Relaxed surfaces of HoCoSi (Pnma)

Miller indices refer to the conventional cell with roughly a = 6.7 Å, b = 4.1 Å, c = 6.9 Å. A slab's termination, or an adsorbate's site, needn't be the most stable one. Unless it was free, the lattice is the bulk crystal's, which may come from another functional.

A (101) slab (12 Co, 12 Ho and 12 Si atoms), relaxed in PBEsol:
36
Lattice="4.1353 0 0 0 9.5481 0 0 0 28.1054" pbc="T T F"
Ho 1.034 1.336 7.721
Ho 3.101 6.372 7.796
Si 1.034 4.259 7.933
Co 3.101 9.168 8.545
Si 1.034 8.136 8.794
Co 3.101 3.831 8.882
Co 1.034 5.835 9.595
Si 3.101 1.535 9.701
Co 1.034 0.446 10.292
Ho 1.034 3.232 10.737
Si 3.101 5.246 10.684
Ho 3.101 8.181 10.876
Ho 1.034 6.275 12.44
Si 1.034 9.241 12.596
Ho 3.101 1.69 12.665
Co 3.101 4.507 13.038
Si 1.034 3.443 13.669
Co 3.101 8.663 13.682
Co 1.034 1.134 14.423
Si 3.101 6.354 14.437
Co 1.034 5.29 15.067
Ho 1.034 8.107 15.44
Si 3.101 0.556 15.509
Ho 3.101 3.522 15.665
Ho 1.034 1.616 17.229
Si 1.034 4.551 17.422
Ho 3.101 6.566 17.368
Co 3.101 9.351 17.813
Si 1.034 8.263 18.404
Co 3.101 3.962 18.511
Co 1.034 5.966 19.223
Si 3.101 1.662 19.311
Co 1.034 0.629 19.561
Si 3.101 5.538 20.172
Ho 1.034 3.426 20.31
Ho 3.101 8.461 20.384

A (201) slab (16 Co, 16 Ho and 16 Si atoms), relaxed in PBEsol:
48
Lattice="4.1353 0 0 0 14.9783 0 0 0 27.4936" pbc="T T F"
Si 1.034 1.297 7.811
Ho 3.101 3.381 8.276
Si 3.101 13.313 8.471
Co 3.101 0.707 8.623
Ho 3.101 10.503 8.588
Co 1.034 12.127 9.057
Ho 1.034 7.608 9.551
Si 1.034 4.692 9.816
Co 1.034 2.326 9.894
Co 3.101 5.763 9.876
Ho 1.034 14.472 10.061
Si 3.101 1.409 10.735
Si 1.034 10.422 10.654
Ho 3.101 12.36 11.375
Co 3.101 9.627 11.486
Si 3.101 7.231 11.553
Ho 3.101 4.128 11.813
Co 1.034 6.015 11.825
Ho 1.034 1.83 12.693
Co 3.101 14.934 12.688
Co 1.034 11.285 12.876
Si 1.034 13.736 12.892
Ho 1.034 8.521 13.047
Si 3.101 10.388 13.7
Si 1.034 4.59 13.794
Ho 3.101 6.457 14.447
Si 3.101 1.242 14.602
Co 3.101 3.693 14.618
Co 1.034 0.044 14.806
Ho 3.101 13.149 14.801
Co 3.101 8.963 15.669
Ho 1.034 10.85 15.681
Si 1.034 7.747 15.941
Co 1.034 5.352 16.008
Ho 1.034 2.618 16.118
Si 3.101 4.556 16.84
Si 1.034 13.569 16.759
Ho 3.101 0.506 17.432
Co 1.034 9.215 17.618
Co 3.101 12.652 17.6
Si 3.101 10.286 17.677
Ho 3.101 7.371 17.942
Co 3.101 2.852 18.436
Ho 1.034 4.475 18.906
Co 1.034 14.271 18.871
Si 1.034 1.665 19.023
Ho 1.034 11.598 19.218
Si 3.101 13.682 19.683
